Relaxed crystal structures

CuMoO3 (P-6m2), relaxed in r2SCAN:
{"group": "P-6m2", "cell": {"a": 5.913, "c": 2.591}, "sites": [["Cu", "1a", 0, 0, 0], ["Mo", "1d", "1/3", "2/3", 0.5], ["O", "3j", 0.1874, 0.8126, 0]]}

CuMoO3 (P-1), relaxed in r2SCAN:
{"group": "P-1", "cell": {"a": 6.31, "b": 6.354, "c": 6.628, "alpha": 91.43, "beta": 91.16, "gamma": 85.16}, "sites": [["Mo", "2i", 0.797, 0.1943, -0.0028], ["Mo", "2i", 0.2553, 0.2673, 0.2166], ["O", "2i", 0.1326, 0.1339, 0.9429], ["O", "2i", 0.9368, 0.2642, 0.2595], ["O", "2i", 0.2564, 0.9395, 0.2633], ["O", "2i", 0.2238, 0.5349, 0.1113], ["O", "2i", 0.5286, 0.2211, 0.1059], ["O", "2i", 0.3155, 0.3207, 0.4734], ["Cu", "2i", 0.8493, 0.1507, 0.4971], ["Cu", "2i", 0.2214, 0.2192, 0.7001]]}

CuMoO3 (C2/c), relaxed in r2SCAN:
{"group": "C2/c", "cell": {"a": 6.768, "b": 9.561, "c": 9.953, "beta": 106.7}, "sites": [["Cu", "8f", 0.1172, 0.2465, 0.3765], ["Mo", "8f", 0.1278, 0.3485, 0.8768], ["O", "8f", 0.1069, 0.2532, 0.0507], ["O", "8f", 0.1687, 0.3082, 0.6933], ["O", "8f", 0.1739, 0.4791, 0.4146]]}

CuMoO3 (P-1), relaxed in r2SCAN:
{"group": "P-1", "cell": {"a": 5.891, "b": 6.416, "c": 5.691, "alpha": 48.9, "beta": 52.76, "gamma": 47.93}, "sites": [["Cu", "2i", 0.2961, 0.471, 0.3164], ["Mo", "2i", 0.2086, 0.1384, 0.1388], ["O", "2i", 0.5928, 0.8572, 0.2862], ["O", "2i", 0.2105, 0.5045, 1.0087], ["O", "2i", 0.9282, 0.1552, 0.6153]]}

CuMoO3 (P21/m), relaxed in r2SCAN:
{"group": "P2_1/m", "cell": {"a": 3.869, "b": 3.709, "c": 74.434, "beta": 90.21}, "sites": [["Mo", "2e", 0.0451, 0.25, 0.0191], ["O", "2e", 0.0114, 0.25, 0.042], ["O", "2e", 0.5088, 0.25, 0.0171], ["O", "2e", 0.0096, 0.75, 0.0117], ["Mo", "2e", 0.9603, 0.25, 0.0725], ["O", "2e", -0.0004, 0.25, 0.0955], ["O", "2e", 0.5121, 0.25, 0.0695], ["O", "2e", 0.023, 0.75, 0.0681], ["Mo", "2e", 0.0549, 0.25, 0.1256], ["O", "2e", 0.017, 0.25, 0.1487], ["O", "2e", 0.5009, 0.25, 0.1227], ["O", "2e", -0.0134, 0.75, 0.1216], ["Mo", "2e", 0.9646, 0.25, 0.1784], ["O", "2e", 0.008, 0.25, 0.2016], ["O", "2e", 0.5182, 0.25, 0.1757], ["O", "2e", 0.0322, 0.75, 0.1746], ["Mo", "2e", 0.0629, 0.25, 0.2307], ["O", "2e", 0.0194, 0.25, 0.2542], ["O", "2e", 0.5095, 0.25, 0.2286], ["O", "2e", -0.0063, 0.75, 0.2274], ["Mo", "2e", 0.9723, 0.25, 0.2819], ["O", "2e", 0.0201, 0.25, 0.3065], ["O", "2e", 0.5238, 0.25, 0.2809], ["O", "2e", 0.0415, 0.75, 0.2804], ["Mo", "2e", 0.0708, 0.25, 0.3319], ["O", "2e", 0.0186, 0.25, 0.3587], ["O", "2e", 0.5186, 0.25, 0.3324], ["O", "2e", 0.0023, 0.75, 0.3325], ["Mo", "2e", 0.9633, 0.25, 0.3826], ["O", "2e", 0.0246, 0.25, 0.4107], ["O", "2e", 0.5161, 0.25, 0.3843], ["O", "2e", 0.0326, 0.75, 0.3853], ["Cu", "2e", 0.4973, 0.25, 0.4233], ["Cu", "2e", -0.0047, 0.75, 0.423], ["Cu", "2e", -0.0071, 0.25, 0.4458], ["Cu", "2e", 0.4979, 0.75, 0.4455], ["Cu", "2e", 0.4955, 0.25, 0.4673], ["Cu", "2e", -0.0011, 0.75, 0.4674], ["Cu", "2e", -0.0014, 0.25, 0.4891], ["Cu", "2e", 0.4996, 0.75, 0.4891]]}

CuMoO3 (P21/m), relaxed in r2SCAN:
{"group": "P2_1/m", "cell": {"a": 3.838, "b": 3.676, "c": 73.353, "beta": 88.35}, "sites": [["Mo", "2e", 0.2015, 0.75, 0.0298], ["O", "2e", 0.2471, 0.75, 0.0072], ["O", "2e", 0.747, 0.75, 0.0333], ["O", "2e", 0.2665, 0.25, 0.0372], ["Mo", "2e", 0.3104, 0.25, 0.0703], ["O", "2e", 0.2644, 0.25, 0.093], ["O", "2e", 0.7649, 0.25, 0.0669], ["O", "2e", 0.2454, 0.75, 0.063], ["Mo", "2e", 0.7789, 0.75, 0.13], ["O", "2e", 0.7575, 0.75, 0.1073], ["O", "2e", 0.2296, 0.75, 0.1334], ["O", "2e", 0.7059, 0.25, 0.1374], ["Mo", "2e", 0.6261, 0.25, 0.1705], ["O", "2e", 0.6475, 0.25, 0.1932], ["O", "2e", 0.1753, 0.25, 0.1671], ["O", "2e", 0.699, 0.75, 0.1631], ["Mo", "2e", 0.0943, 0.75, 0.2301], ["O", "2e", 0.1402, 0.75, 0.2075], ["O", "2e", 0.6396, 0.75, 0.2336], ["O", "2e", 0.1589, 0.25, 0.2376], ["Mo", "2e", 0.2027, 0.25, 0.2707], ["O", "2e", 0.1564, 0.25, 0.2933], ["O", "2e", 0.6573, 0.25, 0.2672], ["O", "2e", 0.1379, 0.75, 0.2633], ["Mo", "2e", 0.6628, 0.75, 0.3305], ["O", "2e", 0.649, 0.75, 0.3079], ["O", "2e", 0.1249, 0.75, 0.3337], ["O", "2e", 0.6134, 0.25, 0.3389], ["Mo", "2e", 0.5511, 0.25, 0.3704], ["O", "2e", 0.5683, 0.25, 0.394], ["O", "2e", 0.0841, 0.25, 0.3685], ["O", "2e", 0.59, 0.75, 0.3636], ["Cu", "2e", 0.5432, 0.25, 0.4203], ["Cu", "2e", 1.0435, 0.75, 0.422], ["Cu", "2e", 1.0316, 0.25, 0.4434], ["Cu", "2e", 0.5314, 0.75, 0.4433], ["Cu", "2e", 0.5191, 0.25, 0.4661], ["Cu", "2e", 1.0185, 0.75, 0.4662], ["Cu", "2e", 1.0066, 0.25, 0.4887], ["Cu", "2e", 0.506, 0.75, 0.4887]]}

CuMoO3 (P-1), relaxed in r2SCAN:
{"group": "P-1", "cell": {"a": 5.328, "b": 6.885, "c": 5.464, "alpha": 56.72, "beta": 90.95, "gamma": 67.72}, "sites": [["Mo", "2i", 0.2538, 0.9357, 0.1269], ["O", "2i", 0.3224, 0.746, 0.5143], ["O", "2i", 0.887, 0.2371, -0.0102], ["O", "2i", 0.4036, 0.1919, -0.0077], ["Cu", "2i", 0.7497, 0.5081, 0.0239]]}

CuMoO3 (P-1), relaxed in r2SCAN:
{"group": "P-1", "cell": {"a": 3.815, "b": 3.803, "c": 73.563, "alpha": 90.15, "beta": 90.14, "gamma": 89.79}, "sites": [["Mo", "2i", 0.0262, 0.2513, 0.0187], ["O", "2i", 0.0039, 0.2484, 0.042], ["O", "2i", 0.5053, 0.2515, 0.0166], ["O", "2i", 0.0079, 0.7507, 0.0119], ["Mo", "2i", 0.9555, 0.2052, 0.0721], ["O", "2i", 0.9925, 0.239, 0.0955], ["O", "2i", 0.4975, 0.2481, 0.0689], ["O", "2i", 0.0006, 0.7448, 0.0686], ["Mo", "2i", 0.0473, 0.2921, 0.1249], ["O", "2i", 0.0081, 0.2545, 0.1484], ["O", "2i", 0.5022, 0.2439, 0.1219], ["O", "2i", 0.9963, 0.749, 0.1218], ["Mo", "2i", 0.956, 0.2038, 0.1775], ["O", "2i", -0.0008, 0.2457, 0.2012], ["O", "2i", 0.5002, 0.2514, 0.1748], ["O", "2i", 0.0065, 0.7462, 0.1747], ["Mo", "2i", 0.0459, 0.2916, 0.2293], ["O", "2i", 0.0062, 0.2529, 0.2538], ["O", "2i", 0.5052, 0.2467, 0.2278], ["O", "2i", 0.9978, 0.7527, 0.2277], ["Mo", "2i", 0.9671, 0.2151, 0.28], ["O", "2i", 0.0096, 0.2566, 0.3063], ["O", "2i", 0.5055, 0.2571, 0.2801], ["O", "2i", 0.0124, 0.7514, 0.28], ["Mo", "2i", 0.0575, 0.3032, 0.3307], ["O", "2i", 0.0031, 0.2504, 0.3585], ["O", "2i", 0.514, 0.257, 0.3323], ["O", "2i", 0.0081, 0.7618, 0.3323], ["Mo", "2i", 0.9517, 0.2008, 0.3823], ["O", "2i", 0.0088, 0.2563, 0.4106], ["O", "2i", 0.4953, 0.2479, 0.3847], ["O", "2i", 0.0019, 0.7424, 0.3848], ["Cu", "2i", 0.4978, 0.2469, 0.4231], ["Cu", "2i", 0.9971, 0.7474, 0.4231], ["Cu", "2i", 0.9962, 0.2461, 0.4458], ["Cu", "2i", 0.4985, 0.7484, 0.4455], ["Cu", "2i", 0.4978, 0.249, 0.4673], ["Cu", "2i", 0.9991, 0.7478, 0.4673], ["Cu", "2i", 0.9994, 0.2493, 0.489], ["Cu", "2i", 0.4996, 0.7497, 0.4891]]}

CuMoO3 (P1), relaxed in r2SCAN:
{"group": "P1", "cell": {"a": 3.814, "b": 3.829, "c": 74.133, "alpha": 90.1, "beta": 91.55, "gamma": 89.68}, "sites": [["Mo", "1a", 0.035, 0.035, 0], ["O", "1a", 0.0458, 0.034, 0.023], ["O", "1a", 0.5321, 0.0352, 0.9945], ["O", "1a", 1.0323, 0.5348, 0.9945], ["Mo", "1a", 1.0316, 1, 0.0539], ["O", "1a", 0.065, 0.025, 0.0772], ["O", "1a", 0.5556, 0.0242, 0.0503], ["O", "1a", 0.0505, 0.53, 0.0504], ["Mo", "1a", 0.1338, 0.0818, 0.1062], ["O", "1a", 0.1042, 0.0389, 0.1295], ["O", "1a", 0.5874, 0.03, 0.1032], ["O", "1a", 0.0843, 0.5342, 0.1033], ["Mo", "1a", 0.0621, 0.9803, 0.1584], ["O", "1a", 0.1172, 0.0256, 0.1817], ["O", "1a", 0.6055, 0.032, 0.1554], ["O", "1a", 0.1087, 0.5278, 0.1555], ["Mo", "1a", 0.1903, 0.0868, 0.2104], ["O", "1a", 0.159, 0.0423, 0.2337], ["O", "1a", 0.6437, 0.0348, 0.2075], ["O", "1a", 0.1406, 0.539, 0.2076], ["Mo", "1a", 0.1155, 0.9823, 0.2624], ["O", "1a", 0.1719, 0.0289, 0.2858], ["O", "1a", 0.6593, 0.0342, 0.2596], ["O", "1a", 0.1624, 0.5301, 0.2597], ["Mo", "1a", 0.2461, 0.0912, 0.3144], ["O", "1a", 0.2137, 0.0456, 0.3377], ["O", "1a", 0.6992, 0.0391, 0.3116], ["O", "1a", 0.1963, 0.5431, 0.3117], ["Mo", "1a", 0.1693, 0.9848, 0.3663], ["O", "1a", 0.2265, 0.0321, 0.3897], ["O", "1a", 0.7133, 0.0367, 0.3635], ["O", "1a", 0.2162, 0.5328, 0.3636], ["Mo", "1a", 0.3011, 0.0949, 0.4183], ["O", "1a", 0.2682, 0.0488, 0.4416], ["O", "1a", 0.7541, 0.0428, 0.4155], ["O", "1a", 0.2513, 0.5467, 0.4155], ["Mo", "1a", 0.2237, 0.9879, 0.4702], ["O", "1a", 0.2812, 0.0356, 0.4935], ["O", "1a", 0.7677, 0.0397, 0.4674], ["O", "1a", 0.2706, 0.5359, 0.4675], ["Mo", "1a", 0.3547, 0.0977, 0.522], ["O", "1a", 0.3215, 0.051, 0.5454], ["O", "1a", 0.8083, 0.0457, 0.5194], ["O", "1a", 0.3053, 0.5497, 0.5194], ["Mo", "1a", 0.2834, 0.9942, 0.5735], ["O", "1a", 0.3403, 0.0426, 0.5974], ["O", "1a", 0.8249, 0.0455, 0.5715], ["O", "1a", 0.3291, 0.5407, 0.5715], ["Mo", "1a", 0.3958, 0.0936, 0.6242], ["O", "1a", 0.369, 0.0469, 0.6493], ["O", "1a", 0.858, 0.0444, 0.6235], ["O", "1a", 0.3525, 0.5495, 0.6235], ["Mo", "1a", 0.3399, 0.9984, 0.6743], ["O", "1a", 0.399, 0.0525, 0.7011], ["O", "1a", 0.8791, 0.0479, 0.675], ["O", "1a", 0.3841, 0.5432, 0.675], ["Mo", "1a", 0.4613, 0.1058, 0.725], ["O", "1a", 0.4158, 0.0428, 0.7525], ["O", "1a", 0.9178, 0.0543, 0.7268], ["O", "1a", 0.4148, 0.558, 0.7268], ["Mo", "1a", 0.375, 0.9883, 0.7761], ["O", "1a", 0.4462, 0.048, 0.804], ["O", "1a", 0.9192, 0.0392, 0.7785], ["O", "1a", 0.4232, 0.534, 0.7784], ["Cu", "1a", 0.9405, 0.0312, 0.8165], ["Cu", "1a", 0.4398, 0.5324, 0.8165], ["Cu", "1a", 0.4493, 0.0291, 0.839], ["Cu", "1a", 0.9518, 0.5325, 0.8386], ["Cu", "1a", 0.9612, 0.0325, 0.8602], ["Cu", "1a", 0.4626, 0.5304, 0.8602], ["Cu", "1a", 0.4731, 0.0319, 0.8816], ["Cu", "1a", 0.9733, 0.5324, 0.8817], ["Cu", "1a", 0.9846, 0.0327, 0.9032], ["Cu", "1a", 0.4844, 0.5328, 0.9032], ["Cu", "1a", 0.4959, 0.0335, 0.9245], ["Cu", "1a", 0.9956, 0.5332, 0.9246], ["Cu", "1a", 1.0073, 0.0339, 0.9463], ["Cu", "1a", 0.5068, 0.5341, 0.9459], ["Cu", "1a", 0.5184, 0.0347, 0.9675], ["Cu", "1a", 1.0184, 0.5347, 0.9676]]}

CuMoO3 (P-1), relaxed in r2SCAN:
{"group": "P-1", "cell": {"a": 5.293, "b": 5.292, "c": 36.704, "alpha": 90, "beta": 90.17, "gamma": 90.91}, "sites": [["Mo", "2i", 0.1282, 0.1228, 0.0389], ["Mo", "2i", 0.6282, 0.6229, 0.0389], ["O", "2i", 0.1252, 0.1237, 0.0858], ["O", "2i", 0.6251, 0.6251, 0.0858], ["O", "2i", 0.377, 0.8751, 0.0346], ["O", "2i", 0.8761, 0.3743, 0.0347], ["O", "2i", 0.3759, 0.3747, 0.024], ["O", "2i", 0.8767, 0.8739, 0.024], ["Mo", "2i", 0.0953, 0.1225, 0.1449], ["Mo", "2i", 0.5981, 0.6366, 0.1449], ["O", "2i", 0.1253, 0.1196, 0.1935], ["O", "2i", 0.6262, 0.6272, 0.1935], ["O", "2i", 0.3446, 0.4087, 0.1398], ["O", "2i", 0.4233, 0.9186, 0.1411], ["O", "2i", 0.9257, 0.8246, 0.1393], ["O", "2i", 0.8408, 0.3328, 0.1415], ["Mo", "2i", 0.152, 0.1088, 0.2468], ["Mo", "2i", 0.6562, 0.6194, 0.2467], ["O", "2i", 0.1221, 0.1226, 0.3001], ["O", "2i", 0.6266, 0.6248, 0.3002], ["O", "2i", 0.4094, 0.3411, 0.2467], ["O", "2i", 0.334, 0.8323, 0.247], ["O", "2i", 0.8315, 0.9199, 0.2468], ["O", "2i", 0.9141, 0.4133, 0.2466], ["Mo", "2i", 0.0785, 0.122, 0.3488], ["Mo", "2i", 0.5816, 0.6402, 0.3488], ["O", "2i", 0.1303, 0.1242, 0.4053], ["O", "2i", 0.6291, 0.6224, 0.4052], ["O", "2i", 0.321, 0.4245, 0.3528], ["O", "2i", 0.4233, 0.9296, 0.3525], ["O", "2i", 0.9235, 0.8194, 0.3534], ["O", "2i", 0.8189, 0.322, 0.3526], ["Cu", "2i", 0.3741, 0.3755, 0.4312], ["Cu", "2i", 0.374, 0.875, 0.4313], ["Cu", "2i", 0.8746, 0.8745, 0.4313], ["Cu", "2i", 0.8739, 0.3748, 0.4312], ["Cu", "2i", 0.1238, 0.1255, 0.478], ["Cu", "2i", 0.6238, 0.6256, 0.478], ["Cu", "2i", 0.6252, 0.1246, 0.4772], ["Cu", "2i", 0.1251, 0.6246, 0.4772]]}

CuMoO3 (C2/c), relaxed in r2SCAN:
{"group": "C2/c", "cell": {"a": 5, "b": 8.845, "c": 21.426, "beta": 94.21}, "sites": [["Cu", "4c", 0.25, 0.25, 0], ["Cu", "4e", 0, 0.5743, 0.25], ["Cu", "8f", 0.237, 0.4118, 0.4963], ["Mo", "8f", 0.02, 0.2202, 0.3581], ["Mo", "8f", 0.0224, 0.0676, 0.8587], ["O", "8f", 0.1842, 0.0755, 0.1958], ["O", "8f", 0.1926, 0.2439, 0.6868], ["O", "8f", 0.1938, 0.3946, 0.1874], ["O", "8f", 0.1799, 0.0768, 0.4197], ["O", "8f", 0.2372, 0.3901, 0.412], ["O", "8f", 0.2559, 0.2653, 0.0856]]}

CuMoO3 (C2/c), relaxed in r2SCAN+rVV10:
{"group": "C2/c", "cell": {"a": 4.979, "b": 8.782, "c": 21.222, "beta": 93.74}, "sites": [["Cu", "4c", 0.25, 0.25, 0], ["Cu", "4e", 0, 0.5735, 0.25], ["Cu", "8f", 0.2335, 0.413, 0.4962], ["Mo", "8f", 0.026, 0.2197, 0.3571], ["Mo", "8f", 0.0284, 0.0692, 0.8578], ["O", "8f", 0.1777, 0.0746, 0.1971], ["O", "8f", 0.1826, 0.2464, 0.6884], ["O", "8f", 0.184, 0.395, 0.1891], ["O", "8f", 0.186, 0.0758, 0.4192], ["O", "8f", 0.2385, 0.3905, 0.4113], ["O", "8f", 0.2546, 0.2632, 0.0863]]}
